Relaxed structures: P-4m2 HgCdTe2(100) [zincblende (110)] on I-42d ZnSnAs2(110)

3 cells of HgCdTe2(100) on 2 of ZnSnAs2(110), with [011] along [1-10]; the film is strained by +3.7% and +3.1% in the plane and −2.9% along its normal. The learned potential PET-MAD placed the film on the substrate, for up to three pairs of terminations. DFT then relaxed up to 6 Å on each side of the interface, with the rest of the substrate held and the rest of the film rigid, and the same atoms of each slab alone.

The interface (44 As, 15 Cd, 15 Hg, 22 Sn, 30 Te and 22 Zn atoms), relaxed in r2SCAN+rVV10:
148
Lattice="4.7749 6.7572 0 -9.5624 6.7572 0 0 0 57.6" pbc="T T F"
As -6.959 7.546 7.045
As 0.21 7.546 7.045
As -2.312 4.075 7.1
As -4.705 10.832 7.1
Sn -9.188 6.585 7.728
Sn -2.019 6.585 7.728
Zn -6.889 9.847 7.763
Zn 0.28 9.847 7.763
Zn -6.056 6.801 9.226
Zn 1.112 6.801 9.226
As -5.923 4.325 9.28
As 1.245 4.325 9.28
Sn -1.184 3.35 9.352
Sn -3.578 10.108 9.352
As -3.691 7.495 9.486
As 3.478 7.495 9.486
As -7.218 7.519 11.315
As -0.05 7.519 11.315
Sn -4.774 3.385 11.436
Sn -7.168 10.142 11.436
As -2.319 4.293 11.542
Zn -2.385 6.745 11.455
As -4.713 11.051 11.542
Zn -4.779 13.503 11.455
As -1.139 0.924 13.403
As -3.533 7.681 13.403
Zn -1.197 3.379 13.5
Sn -5.978 6.757 13.5
Sn 1.191 6.757 13.5
Zn -3.591 10.136 13.5
As 1.136 4.144 13.597
As -1.258 10.901 13.597
As -2.448 4.144 15.471
As -4.842 10.901 15.471
Sn 0 0 15.568
Zn -4.781 3.379 15.568
Zn 2.388 3.379 15.568
Sn -2.394 6.757 15.568
As -7.117 7.681 15.666
As 0.051 7.681 15.666
As -5.92 4.303 17.54
As 1.248 4.303 17.54
Sn -1.197 3.379 17.637
Zn -5.978 6.757 17.637
Zn 1.191 6.757 17.637
Sn -3.591 10.136 17.637
As -3.645 7.522 17.734
As 3.523 7.522 17.734
As -7.229 7.522 19.608
As -0.061 7.522 19.608
Zn 0 0 19.705
Sn -4.781 3.379 19.705
Sn 2.388 3.379 19.705
Zn -2.394 6.757 19.705
As -2.336 4.303 19.803
As -4.73 11.06 19.803
As -1.139 0.924 21.677
As -3.533 7.681 21.677
Zn -1.197 3.379 21.774
Sn -5.978 6.757 21.774
Sn 1.191 6.757 21.774
Zn -3.591 10.136 21.774
As 1.136 4.144 21.871
As -1.258 10.901 21.871
As -2.52 4.164 23.704
Zn -7.092 10.068 23.743
Sn -9.478 6.743 23.807
As -4.784 10.879 23.78
Sn -2.455 6.771 23.886
As -0.014 7.725 23.904
Zn -0.069 10.174 23.862
As -7.024 7.641 24.014
As 1.222 4.338 25.533
Zn 1.261 6.759 25.722
Sn -1.198 3.454 25.823
As -5.937 4.299 25.879
As 3.527 7.578 25.856
Sn -3.625 10.112 26.021
Zn -5.951 6.735 26.131
As -3.568 7.494 26.194
Sn -4.507 3.328 27.848
Sn 2.071 3.375 27.752
As 0.35 7.458 27.848
As -7.593 7.494 27.929
Zn 4.375 6.714 27.971
As -2.062 4.26 28.138
Zn -2.072 6.704 28.051
As -5.024 11.002 28.099
Te 2.289 7.379 29.678
Hg 0.388 3.883 29.81
Hg -4.699 9.513 30.247
Hg -0.652 10.407 30.308
Te -2.472 7.912 30.38
Te -7.077 7.827 30.474
Cd 1.914 6.147 32.318
Te -0.41 4.474 32.432
Cd -2.747 6.101 32.449
Cd -7.73 5.999 32.528
Te -5.269 11.225 32.484
Te -5.199 4.69 32.806
Hg -0.356 2.666 34.705
Te -7.538 7.808 34.702
Te -2.759 7.808 34.702
Te 2.021 7.808 34.702
Hg -5.139 9.423 34.705
Hg -0.36 9.423 34.705
Te -5.176 4.445 36.943
Te -0.397 4.445 36.943
Cd -7.565 6.053 36.942
Cd -2.786 6.053 36.942
Cd 1.993 6.053 36.942
Te -5.18 11.202 36.943
Hg -0.356 2.666 39.183
Te -7.538 7.808 39.18
Te -2.759 7.808 39.18
Te 2.021 7.808 39.18
Hg -5.139 9.423 39.183
Hg -0.36 9.423 39.183
Te -5.176 4.445 41.42
Te -0.397 4.445 41.42
Cd -7.565 6.053 41.42
Cd -2.786 6.053 41.42
Cd 1.993 6.053 41.42
Te -5.18 11.202 41.42
Hg -0.356 2.666 43.661
Te -7.538 7.808 43.657
Te -2.759 7.808 43.657
Te 2.021 7.808 43.657
Hg -5.139 9.423 43.661
Hg -0.36 9.423 43.661
Te -5.176 4.445 45.898
Te -0.397 4.445 45.898
Cd -7.565 6.053 45.898
Cd -2.786 6.053 45.898
Cd 1.993 6.053 45.898
Te -5.18 11.202 45.898
Te -7.558 7.868 48.093
Te -2.779 7.868 48.093
Te 2 7.868 48.093
Hg -0.38 2.74 48.228
Hg -5.163 9.497 48.228
Hg -0.384 9.497 48.228
Cd -7.564 5.626 49.759
Cd -2.785 5.625 49.759
Cd 1.994 5.625 49.759
Te -5.176 4.353 50.527
Te -0.397 4.353 50.527
Te -5.18 11.11 50.527

The strained slab of P-4m2 HgCdTe2(100) [zincblende (110)] alone (15 Cd, 15 Hg and 30 Te atoms), relaxed in r2SCAN+rVV10:
60
Lattice="4.7749 6.7572 0 -9.5624 6.7572 0 0 0 33.6" pbc="T T F"
Te -7.532 7.728 6.582
Te -2.754 7.726 6.58
Te 2.025 7.729 6.587
Hg -0.359 2.226 7.319
Hg -5.141 8.984 7.317
Hg -0.362 8.983 7.318
Cd -7.534 6.098 8.903
Cd -2.755 6.098 8.902
Cd 2.024 6.097 8.904
Te -5.144 4.498 8.963
Te -0.366 4.497 8.964
Te -5.149 11.255 8.964
Hg -0.348 2.675 11.198
Te -7.53 7.817 11.195
Te -2.751 7.817 11.195
Te 2.029 7.817 11.195
Hg -5.131 9.433 11.198
Hg -0.352 9.433 11.198
Te -5.168 4.454 13.435
Te -0.388 4.454 13.435
Cd -7.557 6.063 13.435
Cd -2.778 6.063 13.435
Cd 2.001 6.063 13.435
Te -5.172 11.211 13.435
Hg -0.348 2.675 15.676
Te -7.53 7.817 15.673
Te -2.751 7.817 15.673
Te 2.029 7.817 15.673
Hg -5.131 9.433 15.676
Hg -0.352 9.433 15.676
Te -5.168 4.454 17.913
Te -0.388 4.454 17.913
Cd -7.557 6.063 17.913
Cd -2.778 6.063 17.913
Cd 2.001 6.063 17.913
Te -5.172 11.211 17.913
Hg -0.348 2.675 20.154
Te -7.53 7.817 20.15
Te -2.751 7.817 20.15
Te 2.029 7.817 20.15
Hg -5.131 9.433 20.154
Hg -0.352 9.433 20.154
Te -5.168 4.454 22.391
Te -0.388 4.454 22.391
Cd -7.557 6.063 22.391
Cd -2.778 6.063 22.391
Cd 2.001 6.063 22.391
Te -5.172 11.211 22.391
Te -7.55 7.877 24.586
Te -2.771 7.877 24.586
Te 2.009 7.877 24.586
Hg -0.372 2.749 24.72
Hg -5.155 9.506 24.72
Hg -0.376 9.506 24.72
Cd -7.556 5.635 26.252
Cd -2.777 5.635 26.252
Cd 2.003 5.635 26.252
Te -5.168 4.362 27.02
Te -0.389 4.362 27.02
Te -5.172 11.12 27.02

The interface (44 As, 15 Cd, 15 Hg, 22 Sn, 30 Te and 22 Zn atoms), relaxed in r2SCAN+rVV10:
148
Lattice="4.7749 6.7572 0 -9.5624 6.7572 0 0 0 57.6" pbc="T T F"
As -2.312 4.075 7.112
As -6.959 7.546 7.056
As 0.21 7.546 7.056
As -4.705 10.832 7.112
Sn -9.188 6.585 7.74
Sn -2.019 6.585 7.74
Zn -6.889 9.847 7.775
Zn 0.28 9.847 7.775
Zn -6.056 6.801 9.238
Zn 1.112 6.801 9.238
As -5.923 4.325 9.291
As 1.245 4.325 9.291
Sn -1.184 3.35 9.364
Sn -3.578 10.108 9.364
As -3.691 7.495 9.497
As 3.478 7.495 9.497
As -7.218 7.519 11.326
As -0.05 7.519 11.326
Sn -4.774 3.385 11.448
Sn -7.168 10.142 11.448
Zn -2.385 6.745 11.466
Zn -4.779 13.503 11.466
As -2.319 4.293 11.554
As -4.713 11.051 11.554
As -1.139 0.924 13.414
As -3.533 7.681 13.414
Zn -1.197 3.379 13.511
Sn -5.978 6.757 13.511
Sn 1.191 6.757 13.511
Zn -3.591 10.136 13.511
As 1.136 4.144 13.609
As -1.258 10.901 13.609
As -2.448 4.144 15.483
As -4.842 10.901 15.483
Sn 0 0 15.58
Zn -4.781 3.379 15.58
Zn 2.388 3.379 15.58
Sn -2.394 6.757 15.58
As -7.117 7.681 15.677
As 0.051 7.681 15.677
Sn -1.197 3.379 17.648
As -5.92 4.303 17.551
As 1.248 4.303 17.551
Zn -5.978 6.757 17.648
Zn 1.191 6.757 17.648
Sn -3.591 10.136 17.648
As -3.645 7.522 17.746
As 3.523 7.522 17.746
As -7.229 7.522 19.619
As -0.061 7.522 19.619
Zn 0 0 19.717
Sn -4.781 3.379 19.717
Sn 2.388 3.379 19.717
Zn -2.394 6.757 19.717
As -2.336 4.303 19.814
As -4.73 11.06 19.814
As -1.139 0.924 21.688
As -3.533 7.681 21.688
Zn -1.197 3.379 21.785
Sn -5.978 6.757 21.785
Sn 1.191 6.757 21.785
Zn -3.591 10.136 21.785
As 1.136 4.144 21.883
As -1.258 10.901 21.883
As -4.891 10.918 23.706
Zn -4.735 3.378 23.838
As -2.394 4.114 23.78
Sn -2.349 6.727 23.803
Zn 2.353 3.382 23.867
Sn 4.729 6.761 23.867
As -7.17 7.69 23.934
As 0.089 7.678 24.001
As -5.836 4.273 25.811
Zn -6.032 6.706 25.849
As -3.759 7.587 25.808
Sn -3.497 10.185 25.766
As 1.312 4.268 25.905
Sn -1.158 3.369 25.979
Zn 1.204 6.7 26.014
As 3.538 7.515 26.104
Zn -2.405 6.558 27.443
Zn -9.328 6.745 27.894
As -0.266 7.564 27.866
As -7.058 7.702 27.859
As -2.681 4.225 27.962
As -4.492 11.032 27.977
Sn 2.507 3.557 28.166
Sn -0.494 10.212 28.288
Te -5.567 6.819 29.865
Cd -2.811 11.452 30.063
Cd -1.822 4.623 30.333
Te -0.053 6.811 30.398
Cd 2.198 5.044 30.48
Te 4.413 6.722 30.498
Hg -5.617 8.287 32.276
Hg -0.697 1.835 32.516
Te -3.027 3.44 32.53
Te -3.136 10.088 32.503
Te 1.759 3.333 32.648
Hg -0.785 8.651 32.59
Cd -2.922 5.186 34.728
Cd 1.857 5.186 34.728
Te -5.312 6.794 34.728
Te -0.533 6.794 34.728
Te 4.247 6.794 34.728
Cd -2.926 11.943 34.728
Hg -0.569 1.815 36.968
Te -2.95 3.431 36.966
Te 1.83 3.431 36.966
Hg -5.352 8.573 36.968
Hg -0.573 8.573 36.968
Te -2.954 10.188 36.966
Cd -2.922 5.186 39.206
Cd 1.857 5.186 39.206
Te -5.312 6.794 39.206
Te -0.533 6.794 39.206
Te 4.247 6.794 39.206
Cd -2.926 11.943 39.206
Hg -0.569 1.815 41.446
Te -2.95 3.431 41.443
Te 1.83 3.431 41.443
Hg -5.352 8.573 41.446
Hg -0.573 8.573 41.446
Te -2.954 10.188 41.443
Cd -2.922 5.186 43.683
Cd 1.857 5.186 43.683
Te -5.312 6.794 43.684
Te -0.533 6.794 43.684
Te 4.247 6.794 43.684
Cd -2.926 11.943 43.683
Hg -0.569 1.815 45.924
Te -2.95 3.431 45.921
Te 1.83 3.431 45.921
Hg -5.352 8.573 45.924
Hg -0.573 8.573 45.924
Te -2.954 10.188 45.921
Cd -2.946 5.146 48.216
Cd 1.833 5.146 48.216
Te -5.336 6.746 48.153
Te -0.557 6.746 48.153
Te 4.222 6.746 48.153
Cd -2.95 11.903 48.216
Hg -0.564 2.265 49.794
Hg -5.347 9.022 49.794
Hg -0.568 9.022 49.794
Te -2.947 3.522 50.533
Te 1.832 3.522 50.533
Te -2.951 10.279 50.533

The strained slab of P-4m2 HgCdTe2(100) [zincblende (110)] alone (15 Cd, 15 Hg and 30 Te atoms), relaxed in r2SCAN+rVV10:
60
Lattice="4.7749 6.7572 0 -9.5624 6.7572 0 0 0 33.6" pbc="T T F"
Te -5.308 6.854 6.577
Te -0.527 6.855 6.576
Te 4.252 6.853 6.577
Cd -2.917 5.596 7.35
Cd -7.699 5.593 7.35
Cd 1.862 5.597 7.353
Hg -0.514 1.709 8.884
Hg -5.298 8.466 8.885
Hg -0.517 8.466 8.884
Te -2.911 3.345 9.006
Te 1.869 3.343 9.008
Te -2.913 10.099 9.008
Cd -2.916 5.152 11.219
Cd 1.863 5.152 11.219
Te -5.306 6.761 11.219
Te -0.527 6.761 11.219
Te 4.252 6.761 11.219
Cd -2.921 11.909 11.219
Hg -0.563 1.782 13.459
Te -2.944 3.398 13.456
Te 1.835 3.398 13.456
Hg -5.347 8.539 13.459
Hg -0.567 8.539 13.459
Te -2.948 10.155 13.456
Cd -2.916 5.152 15.696
Cd 1.863 5.152 15.696
Te -5.306 6.761 15.697
Te -0.527 6.761 15.697
Te 4.252 6.761 15.697
Cd -2.921 11.909 15.696
Hg -0.563 1.782 17.937
Te -2.944 3.398 17.934
Te 1.835 3.398 17.934
Hg -5.347 8.539 17.937
Hg -0.567 8.539 17.937
Te -2.948 10.155 17.934
Cd -2.916 5.152 20.174
Cd 1.863 5.152 20.174
Te -5.306 6.761 20.174
Te -0.527 6.761 20.174
Te 4.252 6.761 20.174
Cd -2.921 11.909 20.174
Hg -0.563 1.782 22.415
Te -2.944 3.398 22.412
Te 1.835 3.398 22.412
Hg -5.347 8.539 22.415
Hg -0.567 8.539 22.415
Te -2.948 10.155 22.412
Te -5.33 6.712 24.644
Te -0.551 6.712 24.644
Te 4.228 6.712 24.644
Cd -2.94 5.113 24.706
Cd 1.839 5.113 24.706
Cd -2.944 11.87 24.706
Hg -0.558 2.231 26.285
Hg -5.341 8.989 26.285
Hg -0.562 8.989 26.285
Te -2.941 3.488 27.024
Te 1.838 3.488 27.024
Te -2.945 10.245 27.024
